Relaxed structures from a DFT study of an O vacancy holding one H in amorphous Ga-Zn oxide (Ga:Zn = 1:2)

They can include metastable forms and reference structures, such as a clean host or a free molecule. Learned potentials proposed many of the starting structures, and made any amorphous part.

A periodic cell (Ga24HO83Zn48, charge +1), relaxed in r2SCAN:
156
Lattice="12.6194 0 0 0 12.6194 0 0 0 12.6194" pbc="T T T"
O 11.483 12.16 0.019
O 3.092 0.051 0.06
O 3.264 3.38 0.159
O 8.533 12.135 0.191
Ga 9.997 0.578 0.323
Zn 11.851 10.324 0.319
Zn 3.49 7.458 0.364
O 1.718 8.505 0.363
Ga 2.489 10.834 0.352
O 6.739 9.447 0.455
Zn 7.647 7.705 0.915
Zn 4.805 0.494 1.015
Zn 8.421 10.408 1.011
O 12.078 3.643 1.1
O 2.244 5.997 1.093
O 9.448 8.575 1.076
Ga 6.002 3.637 1.436
Ga 5.159 9.741 1.383
O 11.747 7.04 1.505
Ga 1.034 7.273 1.603
Ga 3.106 4.502 1.652
O 10.348 1.41 1.934
O 4.884 5.044 1.904
H 0.691 1.047 1.966
O 5.355 2.017 2.023
Ga 12.039 2.126 2.143
O 4.443 8.18 2.074
O 11.88 9.787 2.105
O 2.068 10.95 2.137
Zn 11.457 5.159 2.199
O 5.21 11.424 2.19
O 7.489 3.834 2.496
Ga 10.717 8.449 2.461
O 7.372 6.979 2.705
O 8.135 10.393 2.93
Zn 1.571 12.603 3.04
O 2.722 3.527 3.12
Zn 5.391 6.467 3.143
Zn 0.888 9.788 3.126
Zn 6.857 11.844 3.199
O 7.95 0.705 3.257
Ga 8.038 5.345 3.394
O 9.859 5.308 3.372
O 1.499 7.754 3.371
Zn 4.177 2.321 3.536
Ga 9.678 1.106 3.714
O 0.07 5.326 3.738
Zn 8.018 8.56 3.71
O 3.286 0.639 3.763
Zn 7.294 2.397 3.798
Zn 3.446 8.349 3.845
O 11.985 2.584 3.887
Zn 4.062 11.495 3.873
Zn 1.041 3.676 4.03
O 10.019 8.711 4.144
O 10.644 12.284 4.215
Zn 9.515 10.788 4.282
Zn 10.655 3.922 4.476
O 9.158 2.541 4.842
O 6.763 5.406 4.78
Ga 0.742 6.657 4.802
O 4.436 6.992 4.835
O 6.533 8.839 4.846
O 3.284 10.03 4.784
O 0.347 9.653 4.925
O 1.184 12.149 4.948
O 5.707 2.272 4.993
O 5.776 11.827 5.053
Zn 2.245 1.056 5.484
Zn 11.953 12.291 5.594
O 1.633 2.85 5.695
Zn 6.234 7.122 5.717
Zn 11.349 9.019 5.704
Ga 1.773 10.326 5.811
Ga 6.646 10.341 5.839
O 1.981 5.87 5.907
O 8.433 10.782 5.94
Zn 6.125 3.971 5.978
Ga 5.452 0.765 6.072
O 12.152 7.29 6.121
O 11.081 4.039 6.384
Zn 2.758 4.227 6.37
Zn 3.406 7.062 6.547
Zn 12.563 2.81 6.739
O 11.099 10.709 6.742
O 3.727 0.904 6.784
Zn 9.319 3.212 6.807
O 12.1 0.981 6.979
O 2.153 8.56 7.033
O 4.452 3.813 7.15
Zn 11.296 5.815 7.079
O 7.604 4.044 7.245
O 7.229 7.154 7.389
Ga 9.395 10.681 7.513
O 1.657 11.062 7.535
O 6.176 9.938 7.557
O 6.256 0.542 7.71
Ga 0.685 7.837 8.007
Ga 7.911 5.612 8.147
Zn 2.908 12.364 8.115
O 4.219 6.607 8.227
Zn 10.864 0.661 8.345
O 9.747 5.715 8.327
Zn 12.44 10.909 8.272
Zn 7.962 0.861 8.427
Zn 3.927 2.339 8.376
O 0.991 3.192 8.407
O 9.575 2.191 8.514
O 0.054 6.166 8.496
Ga 7.204 8.681 8.463
Zn 5.071 4.948 8.647
O 12.069 9.045 8.628
O 8.992 9.209 8.585
Zn 2.828 9.664 8.626
O 9.327 12.15 8.574
Zn 5.771 11.479 8.664
O 3.918 11.114 9.327
Zn 0.992 1.57 9.383
Ga 0.746 4.713 9.396
O 2.915 1.105 9.533
O 12.422 12.503 9.503
O 6.733 5.486 9.655
O 1.877 8.33 9.679
Zn 10.532 8.591 9.71
Zn 3.112 6.869 9.774
O 4.766 3.345 9.944
Ga 10.424 5.421 10.028
O 6.247 8.443 10.025
O 2.275 5.175 10.186
O 7.553 1.67 10.322
Ga 9.225 2.501 10.301
O 6.699 11.216 10.288
O 11.894 4.407 10.488
O 9.204 4.24 10.776
Ga 6.034 6.831 10.799
O 10.08 7.014 10.789
Zn 3.904 12.467 10.805
Ga 5.936 2.395 10.996
Zn 0.877 8.927 11.185
Zn 3.642 4.477 11.264
Zn 5.823 9.883 11.271
Ga 0.082 12.456 11.324
O 4.301 6.538 11.411
Zn 7.319 12.548 11.411
O 0.664 1.634 11.462
O 11.59 9.118 11.483
O 10.323 1.796 11.579
Zn 7.69 4.868 11.604
O 5.438 0.767 11.719
O 1.135 10.947 11.706
Zn 11.848 3.078 11.885
O 7.118 6.515 12.229
O 6.469 3.563 12.292
Zn 2.32 1.817 12.4
Zn 10.724 7.646 12.427
O 4.111 10.003 12.457

A periodic cell (Ga24HO83Zn48, charge +1), relaxed in HSE06:
156
Lattice="12.6194 0 0 0 12.6194 0 0 0 12.6194" pbc="T T T"
O 3.096 0.077 0.058
O 3.243 3.389 0.17
O 8.536 12.133 0.183
Ga 9.993 0.578 0.316
Zn 11.878 10.337 0.312
Zn 3.481 7.436 0.38
O 1.712 8.469 0.366
Ga 2.5 10.878 0.355
O 6.728 9.444 0.46
Zn 7.641 7.702 0.911
Zn 4.823 0.492 1.009
Zn 8.414 10.406 1.007
O 12.055 3.644 1.098
O 2.244 5.986 1.124
O 9.445 8.574 1.074
Ga 6.004 3.639 1.44
Ga 5.147 9.747 1.376
O 11.742 7.043 1.51
Ga 1.027 7.257 1.612
Ga 3.11 4.495 1.669
H 0.697 1.073 1.941
O 10.35 1.397 1.93
O 4.886 5.038 1.915
O 5.35 2.024 2.014
Ga 12.027 2.133 2.135
O 4.442 8.188 2.069
O 11.879 9.786 2.092
O 2.053 10.965 2.128
Zn 11.451 5.164 2.207
O 5.21 11.422 2.191
Ga 10.718 8.457 2.448
O 7.485 3.836 2.496
O 7.379 6.972 2.703
O 8.137 10.391 2.926
Zn 1.571 12.608 3.049
O 2.732 3.524 3.134
Zn 0.884 9.783 3.115
O 7.945 0.7 3.232
Zn 5.397 6.458 3.158
Zn 6.859 11.832 3.209
Ga 8.04 5.341 3.393
O 9.853 5.282 3.379
O 1.492 7.762 3.37
Zn 4.185 2.311 3.534
Ga 9.668 1.089 3.7
O 0.091 5.333 3.717
Zn 8.027 8.558 3.7
O 3.288 0.639 3.773
Zn 7.303 2.388 3.79
Zn 3.447 8.348 3.84
O 11.994 2.588 3.872
Zn 4.07 11.498 3.878
Zn 1.043 3.679 4.035
O 10.026 8.71 4.128
O 10.633 12.278 4.205
Zn 9.514 10.776 4.285
Zn 10.644 3.892 4.481
O 9.157 2.514 4.838
O 6.765 5.403 4.774
Ga 0.745 6.654 4.795
O 4.45 7.01 4.842
O 3.27 10.035 4.771
O 6.564 8.836 4.859
O 0.345 9.676 4.918
O 5.722 2.26 4.997
O 1.182 12.164 4.951
O 5.784 11.817 5.06
Zn 2.252 1.065 5.487
Zn 11.944 12.291 5.583
O 1.625 2.854 5.709
Zn 6.255 7.123 5.717
Zn 11.361 9.01 5.696
Ga 1.768 10.339 5.8
Ga 6.66 10.336 5.845
O 2 5.873 5.878
O 8.437 10.787 5.945
Zn 6.133 3.962 5.978
Ga 5.462 0.756 6.072
O 12.147 7.278 6.096
O 11.074 4.041 6.381
Zn 2.762 4.231 6.357
Zn 3.401 7.07 6.549
O 11.096 10.7 6.741
O 3.74 0.9 6.78
Zn 12.553 2.801 6.752
Zn 9.325 3.209 6.814
O 12.062 0.979 6.967
O 2.144 8.56 7.035
O 4.454 3.812 7.147
Zn 11.296 5.818 7.078
O 7.612 4.052 7.239
O 7.235 7.148 7.401
Ga 9.399 10.679 7.512
O 1.666 11.063 7.524
O 6.189 9.927 7.557
O 6.262 0.526 7.705
Ga 0.694 7.846 8.026
Zn 2.922 12.361 8.109
Ga 7.915 5.609 8.151
O 4.208 6.599 8.23
O 9.747 5.712 8.335
Zn 12.447 10.911 8.257
Zn 10.858 0.657 8.358
Zn 7.962 0.851 8.435
Zn 3.951 2.331 8.372
O 0.941 3.194 8.431
O 9.564 2.185 8.522
O 0.07 6.169 8.478
Ga 7.213 8.675 8.466
Zn 5.067 4.946 8.645
O 12.074 9.047 8.626
O 8.992 9.213 8.585
Zn 2.823 9.667 8.621
O 9.325 12.14 8.575
Zn 5.776 11.46 8.666
O 3.918 11.119 9.321
Zn 1.004 1.582 9.41
Ga 0.73 4.724 9.402
O 2.918 1.106 9.519
O 12.428 12.506 9.502
O 6.73 5.483 9.65
O 1.882 8.332 9.681
Zn 10.538 8.604 9.716
Zn 3.106 6.859 9.78
O 4.766 3.341 9.951
Ga 10.411 5.43 10.037
O 6.253 8.433 10.023
O 2.264 5.168 10.188
O 7.548 1.679 10.325
Ga 9.216 2.506 10.301
O 6.694 11.218 10.295
O 11.888 4.442 10.506
O 9.197 4.242 10.773
Ga 6.031 6.824 10.793
O 10.085 7.023 10.79
Zn 3.905 12.482 10.799
Ga 5.936 2.398 11.003
Zn 0.895 8.919 11.206
Zn 3.627 4.469 11.267
Zn 5.845 9.87 11.275
Ga 0.075 12.459 11.318
O 4.304 6.536 11.412
Zn 7.322 12.553 11.404
O 0.654 1.633 11.471
O 11.604 9.12 11.484
O 10.306 1.807 11.582
Zn 7.686 4.865 11.611
O 5.443 0.771 11.716
O 1.132 10.959 11.73
Zn 11.83 3.092 11.882
O 7.126 6.522 12.212
O 6.466 3.563 12.298
Zn 2.29 1.826 12.439
Zn 10.728 7.662 12.425
O 4.106 10.038 12.46
O 11.468 12.16 12.614

A periodic cell (Ga24HO83Zn48, net moment 1 μB), relaxed in r2SCAN:
156
Lattice="12.6194 0 0 0 12.6194 0 0 0 12.6194" pbc="T T T"
O 11.605 12.242 0.003
O 3.352 3.431 0.14
O 8.632 12.061 0.074
Ga 10.053 0.571 0.274
Zn 3.508 7.563 0.333
Zn 11.91 10.386 0.305
Ga 2.493 10.751 0.341
O 1.707 8.645 0.452
O 6.762 9.464 0.473
O 2.245 6.081 1.006
Zn 7.685 7.721 0.962
Zn 8.452 10.42 1.048
Zn 4.802 0.525 1.06
O 12.048 3.627 1.128
O 9.491 8.583 1.125
H 1.644 1.807 1.396
Ga 5.974 3.674 1.45
Ga 5.192 9.711 1.435
Ga 3.101 4.58 1.609
O 11.824 7.119 1.605
Ga 1.122 7.375 1.723
O 10.287 1.414 1.895
O 4.884 5.101 1.9
Ga 12.039 2.046 2.15
O 5.329 2.062 2.08
O 4.46 8.175 2.145
O 11.813 9.983 2.132
O 2.028 11.204 2.097
Zn 11.487 5.177 2.221
O 5.152 11.41 2.196
Zn 1.675 0.508 2.364
O 7.463 3.825 2.516
Ga 10.795 8.527 2.5
O 7.362 6.965 2.726
O 8.072 10.37 2.944
O 2.719 3.655 3.12
O 7.916 0.659 3.227
Zn 5.365 6.501 3.162
Zn 0.544 10.662 3.317
Zn 6.774 11.817 3.269
Ga 8.023 5.321 3.417
O 9.84 5.312 3.357
O 1.648 7.46 3.491
O 3.172 0.69 3.626
Zn 4.11 2.389 3.569
Zn 3.717 11.456 3.647
Ga 9.647 1.107 3.676
Zn 8.038 8.524 3.736
Zn 7.223 2.345 3.753
O 11.919 2.526 3.9
O 12.569 5.224 3.883
Zn 3.393 8.307 3.911
Zn 1.027 3.609 4.012
O 10.025 8.728 4.159
O 10.611 12.269 4.179
Zn 9.471 10.788 4.269
Zn 10.66 3.938 4.463
O 9.115 2.526 4.818
O 6.771 5.372 4.82
O 0.364 9.436 4.798
O 3.281 10.017 4.788
Ga 0.775 6.529 4.885
O 4.435 6.955 4.891
O 6.566 8.781 4.895
O 1.06 11.931 4.887
O 5.66 2.24 4.989
O 5.785 11.786 5.068
Zn 2.113 0.87 5.33
O 1.577 2.684 5.629
Zn 11.881 12.292 5.602
Zn 11.366 8.977 5.693
Zn 6.22 7.071 5.757
Ga 1.722 10.166 5.783
Ga 6.65 10.314 5.831
O 8.439 10.763 5.938
Ga 5.369 0.705 6.019
Zn 6.085 3.934 5.987
O 1.917 5.673 6.073
O 12.163 7.244 6.193
O 11.037 3.997 6.396
O 3.626 0.756 6.63
Zn 3.371 6.879 6.558
Zn 12.51 2.74 6.664
Zn 2.574 3.957 6.663
O 11.097 10.672 6.737
Zn 9.276 3.145 6.762
O 11.979 0.96 6.971
O 2.114 8.442 7.004
Zn 11.26 5.762 7.087
O 4.444 3.715 7.186
O 7.579 4.001 7.266
O 7.275 7.124 7.397
Ga 9.393 10.67 7.509
O 1.609 10.969 7.484
O 6.291 9.963 7.593
O 6.085 0.661 7.774
Ga 0.618 7.773 7.983
Zn 2.876 12.285 8.05
Ga 7.917 5.563 8.17
O 4.292 6.595 8.224
O 1.11 3.22 8.273
Zn 12.437 10.894 8.27
Zn 10.831 0.637 8.419
Zn 7.875 0.899 8.435
Zn 4.27 2.131 8.356
O 9.745 5.714 8.36
O 9.541 2.172 8.502
Ga 7.265 8.639 8.455
O 12.58 6.136 8.578
O 9.029 9.213 8.629
Zn 2.78 9.574 8.562
Zn 5.694 11.449 8.619
O 9.225 12.15 8.553
Zn 5.061 4.898 8.655
O 12.071 9.028 8.653
O 3.861 10.999 9.199
Zn 1.225 1.64 9.372
Ga 0.78 4.684 9.355
O 3.098 1.022 9.463
O 12.459 12.518 9.454
O 6.749 5.481 9.671
Zn 3.155 6.879 9.749
O 1.851 8.27 9.683
Zn 10.56 8.564 9.755
O 4.83 3.341 9.953
Ga 10.519 5.396 10.02
O 6.34 8.47 10.044
O 2.334 5.155 10.092
O 7.574 1.685 10.345
Ga 9.254 2.509 10.295
O 11.945 4.285 10.433
O 6.156 11.471 10.479
O 9.258 4.247 10.774
Ga 6.067 6.835 10.791
O 10.206 6.967 10.844
Zn 4.16 12.39 10.772
Ga 6.007 2.502 11.067
Zn 3.656 4.478 11.23
Zn 0.876 8.936 11.171
Zn 5.797 9.817 11.314
Ga 0.179 12.494 11.263
O 0.814 1.657 11.353
O 4.329 6.586 11.391
O 10.385 1.781 11.527
O 11.598 9.136 11.522
Zn 7.264 12.607 11.504
Zn 7.81 4.945 11.652
O 1.154 10.936 11.67
O 5.518 0.954 11.89
Zn 11.943 3.035 11.911
O 7.198 6.597 12.202
O 6.556 3.676 12.338
Zn 2.415 1.763 12.518
Zn 10.774 7.657 12.492
O 4.097 9.803 12.507
O 3.233 12.533 12.554

A periodic cell (Ga24HO83Zn48, net moment 1 μB), relaxed in HSE06:
156
Lattice="12.6194 0 0 0 12.6194 0 0 0 12.6194" pbc="T T T"
O 3.35 3.436 0.147
O 8.632 12.058 0.067
Ga 10.047 0.567 0.267
Zn 3.502 7.543 0.349
Zn 11.938 10.395 0.295
Ga 2.509 10.788 0.334
O 1.713 8.62 0.452
O 6.754 9.461 0.476
O 2.242 6.068 1.028
Zn 7.681 7.717 0.957
Zn 8.445 10.417 1.046
Zn 4.817 0.527 1.061
O 12.018 3.633 1.118
O 9.49 8.582 1.122
H 1.604 1.835 1.4
Ga 5.185 9.715 1.427
Ga 5.97 3.679 1.456
Ga 3.101 4.571 1.619
O 11.823 7.124 1.607
Ga 1.119 7.366 1.726
O 10.273 1.407 1.888
O 4.88 5.097 1.911
O 5.328 2.07 2.08
Ga 12.01 2.064 2.137
O 4.462 8.181 2.137
O 11.812 9.986 2.118
O 2.022 11.213 2.086
Zn 11.481 5.185 2.231
O 5.148 11.406 2.197
Zn 1.658 0.521 2.363
O 7.456 3.831 2.518
Ga 10.798 8.536 2.487
O 7.369 6.961 2.725
O 8.072 10.369 2.942
O 2.722 3.652 3.128
O 7.907 0.652 3.21
Zn 5.368 6.503 3.168
Zn 0.532 10.663 3.313
Zn 6.768 11.805 3.288
Ga 8.022 5.319 3.419
O 9.832 5.293 3.365
O 1.636 7.471 3.491
O 3.158 0.694 3.619
Zn 4.11 2.381 3.567
Zn 3.665 11.449 3.596
Ga 9.631 1.095 3.666
Zn 7.222 2.336 3.74
Zn 8.047 8.525 3.729
O 11.925 2.535 3.881
O 12.578 5.23 3.877
Zn 3.389 8.306 3.909
Zn 1.027 3.613 4.02
O 10.035 8.729 4.143
O 10.6 12.271 4.174
Zn 9.471 10.783 4.27
Zn 10.652 3.917 4.469
O 9.113 2.506 4.814
O 6.774 5.37 4.819
O 0.362 9.449 4.8
O 3.266 10.026 4.768
Ga 0.779 6.527 4.882
O 4.447 6.973 4.895
O 6.597 8.779 4.912
O 1.053 11.939 4.881
O 5.668 2.229 4.991
O 5.822 11.781 5.092
Zn 2.119 0.872 5.328
O 1.568 2.682 5.64
Zn 11.873 12.298 5.598
Zn 11.371 8.971 5.688
Zn 6.242 7.071 5.756
Ga 1.72 10.178 5.772
Ga 6.673 10.307 5.844
O 8.456 10.751 5.945
Ga 5.377 0.696 6.019
Zn 6.092 3.923 5.987
O 1.931 5.672 6.053
O 12.167 7.238 6.184
O 11.035 3.999 6.397
O 3.637 0.743 6.618
Zn 3.372 6.882 6.557
Zn 12.509 2.736 6.682
Zn 2.575 3.958 6.658
O 11.098 10.669 6.74
Zn 9.281 3.143 6.765
O 11.946 0.964 6.967
O 2.111 8.442 6.997
Zn 11.262 5.762 7.092
O 4.447 3.706 7.189
O 7.585 4.008 7.262
O 7.281 7.121 7.413
Ga 9.402 10.667 7.515
O 1.619 10.97 7.47
O 6.318 9.96 7.601
O 6.079 0.662 7.778
Ga 0.623 7.776 7.972
Zn 2.896 12.278 8.041
Ga 7.92 5.561 8.173
O 4.274 6.576 8.231
O 1.104 3.229 8.29
Zn 12.449 10.89 8.259
Zn 10.823 0.632 8.43
Zn 7.872 0.897 8.444
Zn 4.301 2.118 8.357
O 9.744 5.709 8.368
O 9.528 2.167 8.511
Ga 7.281 8.636 8.464
O 12.601 6.137 8.559
O 12.08 9.025 8.642
O 9.038 9.216 8.636
Zn 2.774 9.573 8.553
Zn 5.696 11.435 8.623
O 9.217 12.144 8.554
Zn 5.061 4.889 8.655
O 3.864 10.995 9.189
Zn 1.246 1.655 9.389
Ga 0.774 4.694 9.363
O 3.106 1.018 9.453
O 12.458 12.512 9.453
O 6.748 5.479 9.667
O 1.86 8.274 9.681
Zn 3.144 6.865 9.759
Zn 10.578 8.568 9.758
O 4.832 3.337 9.965
Ga 10.504 5.397 10.028
O 6.348 8.465 10.045
O 2.309 5.156 10.131
Ga 9.245 2.512 10.296
O 7.569 1.694 10.351
O 11.936 4.3 10.43
O 6.143 11.475 10.487
O 9.251 4.245 10.78
Ga 6.071 6.831 10.785
O 10.221 6.969 10.844
Zn 4.165 12.397 10.771
Ga 6.006 2.503 11.079
Zn 3.658 4.481 11.237
Zn 0.902 8.923 11.19
Zn 5.807 9.813 11.313
Ga 0.172 12.497 11.256
O 0.805 1.656 11.352
O 4.338 6.589 11.394
O 10.37 1.785 11.528
O 11.618 9.132 11.521
Zn 7.267 12.61 11.497
Zn 7.803 4.938 11.665
O 1.151 10.946 11.69
O 5.529 0.955 11.896
Zn 11.926 3.044 11.901
O 7.212 6.604 12.185
O 6.549 3.676 12.347
Zn 2.399 1.779 12.522
Zn 10.779 7.67 12.489
O 4.095 9.834 12.509
O 11.593 12.242 12.601
O 3.234 12.558 12.553

A periodic cell (Ga24HO83Zn48, charge -1), relaxed in r2SCAN:
156
Lattice="12.6194 0 0 0 12.6194 0 0 0 12.6194" pbc="T T T"
O 2.99 0.225 0.1
Zn 2.25 2.154 0.139
O 8.409 12.154 0.199
Ga 9.905 0.554 0.269
Zn 11.833 10.297 0.325
O 1.687 8.341 0.42
O 6.688 9.438 0.43
Ga 2.513 11.029 0.386
Zn 3.522 7.327 0.554
Zn 7.616 7.713 0.919
Zn 4.744 0.525 0.985
O 11.841 3.616 1.023
O 9.466 8.658 1.014
Zn 8.371 10.404 0.982
O 2.257 5.883 1.244
Ga 5.101 9.811 1.329
Ga 5.992 3.634 1.364
O 11.682 7.009 1.531
Ga 0.997 7.15 1.662
O 4.804 4.997 1.763
H 0.435 0.796 1.927
O 10.277 1.356 1.875
O 5.266 2.062 1.968
Ga 11.982 2.083 2.023
O 1.992 2.896 2.027
Ga 3.013 4.426 2.013
O 4.336 8.343 2.067
O 11.932 9.764 2.106
Zn 11.397 5.11 2.2
O 2.127 10.969 2.182
O 5.192 11.49 2.163
Ga 10.694 8.481 2.438
O 7.43 3.851 2.492
O 7.653 7.011 2.681
O 8.094 10.421 2.91
Zn 1.536 0.028 3.017
Zn 0.964 9.709 3.105
Zn 6.835 11.883 3.167
O 7.953 0.723 3.265
O 9.862 5.204 3.433
Ga 8.041 5.367 3.355
O 1.505 7.707 3.39
O 0.243 5.197 3.546
Zn 4.251 2.312 3.603
O 3.29 0.669 3.742
Ga 9.709 1.098 3.689
Zn 4.982 5.566 3.693
Zn 7.989 8.589 3.696
Zn 7.359 2.43 3.828
O 11.878 2.463 3.799
Zn 1.031 3.423 3.774
Zn 4.003 11.478 3.819
O 3.572 4.138 3.899
Zn 3.582 8.311 3.861
O 10.005 8.778 4.112
O 10.64 12.261 4.201
Zn 9.494 10.784 4.258
Zn 10.674 3.841 4.507
O 6.69 5.353 4.745
Ga 0.719 6.542 4.732
O 6.496 8.845 4.831
O 3.316 10.001 4.809
O 9.162 2.498 4.871
O 0.379 9.641 4.915
O 1.206 12.129 4.93
O 5.804 2.228 5.04
O 4.383 6.934 4.988
O 5.755 11.805 5.02
Zn 2.256 1.029 5.466
O 1.612 2.824 5.526
Zn 11.971 12.257 5.56
Zn 6.222 7.144 5.698
Zn 11.385 8.965 5.66
Zn 2.918 4.257 5.822
O 11.937 7.135 5.806
Ga 1.793 10.292 5.814
Ga 6.627 10.344 5.827
O 8.42 10.776 5.934
O 1.882 5.852 5.96
Ga 5.48 0.718 6.067
Zn 6.134 3.907 6.072
O 11.131 3.994 6.401
Zn 0.035 2.79 6.715
Zn 3.3 6.978 6.677
O 11.127 10.671 6.698
O 3.744 0.906 6.756
Zn 9.358 3.193 6.82
O 12.104 0.968 6.931
Zn 11.293 5.823 7.024
O 4.407 3.893 7.071
O 2.14 8.553 7.123
O 7.652 4.055 7.239
O 7.23 7.152 7.361
O 6.157 9.923 7.543
Ga 9.432 10.651 7.472
O 1.667 11.051 7.526
O 6.294 0.453 7.679
Zn 2.897 12.367 8.091
Zn 3.789 2.417 8.235
Ga 7.893 5.621 8.16
Ga 0.781 7.87 8.243
Zn 10.912 0.657 8.337
O 9.746 5.728 8.289
Zn 12.447 10.915 8.251
Zn 7.985 0.756 8.42
O 1.029 3.152 8.405
O 4.16 6.654 8.352
Ga 7.229 8.689 8.434
O 9.574 2.14 8.488
O 0.077 6.186 8.457
O 9.026 9.182 8.544
O 12.061 9.045 8.604
O 9.395 12.105 8.556
Zn 4.939 4.963 8.702
Zn 2.867 9.663 8.675
Zn 5.731 11.454 8.679
Ga 0.783 4.715 9.332
O 2.881 1.129 9.447
O 3.89 11.148 9.363
Zn 0.988 1.617 9.528
O 12.444 12.49 9.514
O 6.692 5.508 9.651
Zn 10.547 8.593 9.721
O 4.716 3.301 9.837
O 1.897 8.331 9.781
Ga 10.432 5.408 9.979
Zn 3.142 6.828 9.999
O 6.341 8.474 10.016
O 7.498 1.657 10.25
O 2.31 5.091 10.217
O 6.754 11.191 10.241
Ga 9.166 2.483 10.252
O 11.904 4.388 10.404
O 9.182 4.233 10.685
Zn 3.758 0.002 10.834
Ga 6.044 6.891 10.826
O 10.112 6.991 10.771
Ga 5.878 2.394 10.926
Zn 3.177 3.74 11.239
Zn 5.784 9.905 11.231
Zn 0.931 8.899 11.341
Ga 0.045 12.457 11.356
Zn 7.235 12.554 11.39
O 0.598 1.62 11.542
O 10.244 1.773 11.532
Zn 7.659 4.859 11.522
O 4.353 6.919 11.496
O 11.616 9.086 11.469
O 5.396 0.768 11.68
Zn 11.792 3.056 11.808
O 1.097 10.955 11.813
O 6.518 3.498 12.241
O 7.195 6.516 12.194
Zn 10.718 7.634 12.424
O 4.111 10.243 12.407
O 11.328 12.074 12.529

A periodic cell (Ga24HO83Zn48, charge -1), relaxed in HSE06:
156
Lattice="12.6194 0 0 0 12.6194 0 0 0 12.6194" pbc="T T T"
O 2.996 0.231 0.094
Zn 2.245 2.154 0.153
O 8.424 12.151 0.188
Ga 9.908 0.559 0.267
Zn 11.844 10.317 0.322
O 1.676 8.319 0.426
O 6.681 9.439 0.437
Ga 2.515 11.048 0.388
Zn 3.513 7.326 0.553
Zn 7.616 7.708 0.911
Zn 4.754 0.522 0.979
O 11.832 3.613 1.031
O 9.465 8.657 1.013
Zn 8.367 10.403 0.98
O 2.26 5.876 1.252
Ga 5.092 9.814 1.324
Ga 5.983 3.634 1.364
O 11.682 7.01 1.535
Ga 0.995 7.131 1.671
O 4.801 4.989 1.772
H 0.435 0.81 1.907
O 10.279 1.348 1.876
O 5.257 2.066 1.961
Ga 11.973 2.086 2.028
O 1.996 2.898 2.039
Ga 3.015 4.422 2.017
O 4.333 8.351 2.064
O 11.926 9.765 2.096
Zn 11.395 5.112 2.209
O 2.115 10.98 2.174
O 5.191 11.486 2.163
Ga 10.697 8.483 2.425
O 7.42 3.851 2.489
O 7.668 7.004 2.672
O 8.097 10.416 2.908
Zn 1.536 0.031 3.023
Zn 0.958 9.702 3.092
O 7.942 0.718 3.232
Zn 6.836 11.867 3.177
Ga 8.039 5.361 3.345
O 9.851 5.177 3.428
O 1.501 7.709 3.388
O 0.262 5.211 3.528
Zn 4.255 2.309 3.601
Ga 9.688 1.078 3.675
Zn 4.976 5.562 3.704
Zn 8 8.582 3.686
O 3.289 0.67 3.755
Zn 7.359 2.419 3.813
O 11.887 2.473 3.795
Zn 1.029 3.431 3.783
Zn 4.008 11.482 3.818
O 3.573 4.134 3.903
Zn 3.58 8.313 3.861
O 10.014 8.774 4.098
O 10.627 12.258 4.195
Zn 9.497 10.77 4.26
Zn 10.651 3.813 4.509
O 6.694 5.348 4.737
Ga 0.723 6.54 4.73
O 6.526 8.837 4.841
O 3.306 10.01 4.801
O 9.154 2.469 4.866
O 0.383 9.65 4.907
O 1.201 12.139 4.934
O 5.815 2.212 5.04
O 4.39 6.944 4.992
O 5.767 11.792 5.025
Zn 2.263 1.035 5.471
O 1.606 2.823 5.538
Zn 11.398 8.954 5.646
Zn 11.957 12.263 5.554
Zn 6.234 7.138 5.694
Zn 2.916 4.251 5.828
O 11.932 7.121 5.787
Ga 1.785 10.32 5.796
Ga 6.643 10.334 5.83
O 1.893 5.854 5.946
O 8.426 10.775 5.936
Ga 5.492 0.705 6.064
Zn 6.144 3.896 6.065
O 11.114 3.998 6.395
Zn 0.017 2.785 6.721
Zn 3.293 6.988 6.68
O 11.128 10.66 6.698
O 3.76 0.893 6.752
Zn 9.357 3.187 6.827
O 12.074 0.966 6.926
Zn 11.293 5.823 7.026
O 4.419 3.884 7.068
O 2.13 8.55 7.135
O 7.656 4.061 7.235
O 7.235 7.146 7.367
O 6.172 9.915 7.54
Ga 9.438 10.649 7.47
O 1.673 11.052 7.514
O 6.297 0.445 7.677
Zn 2.905 12.363 8.091
Zn 3.857 2.386 8.234
Ga 7.897 5.618 8.161
Zn 12.455 10.916 8.242
O 9.744 5.73 8.301
Ga 0.781 7.879 8.261
Zn 10.908 0.657 8.352
Zn 7.986 0.752 8.431
O 0.946 3.164 8.433
O 4.156 6.645 8.354
Ga 7.237 8.682 8.432
O 9.564 2.136 8.498
O 0.08 6.196 8.453
O 9.025 9.187 8.541
O 9.393 12.098 8.55
O 12.066 9.053 8.619
Zn 4.942 4.957 8.694
Zn 2.863 9.663 8.667
Zn 5.739 11.436 8.679
Ga 0.761 4.73 9.348
O 2.886 1.132 9.436
O 3.892 11.15 9.352
Zn 1.002 1.632 9.544
O 12.447 12.494 9.515
O 6.69 5.511 9.645
Zn 10.546 8.606 9.729
O 4.734 3.291 9.834
O 1.9 8.338 9.789
Ga 10.416 5.421 9.994
Zn 3.139 6.827 9.998
O 6.347 8.47 10.009
O 2.297 5.095 10.211
O 6.748 11.195 10.249
O 7.5 1.662 10.259
Ga 9.162 2.49 10.257
O 11.897 4.435 10.442
O 9.172 4.236 10.684
Zn 3.762 0.011 10.829
Ga 6.042 6.891 10.815
O 10.11 7.003 10.776
Ga 5.882 2.393 10.935
Zn 3.184 3.768 11.247
Zn 5.805 9.894 11.238
Zn 0.936 8.902 11.353
Ga 0.044 12.466 11.352
Zn 7.242 12.558 11.388
O 0.592 1.624 11.545
O 10.234 1.787 11.539
Zn 7.648 4.858 11.523
O 4.357 6.923 11.492
O 11.621 9.091 11.479
O 5.402 0.77 11.679
Zn 11.788 3.069 11.814
O 1.095 10.968 11.826
O 6.509 3.501 12.245
O 7.196 6.524 12.177
Zn 10.724 7.644 12.425
O 4.105 10.253 12.411
O 11.327 12.085 12.516
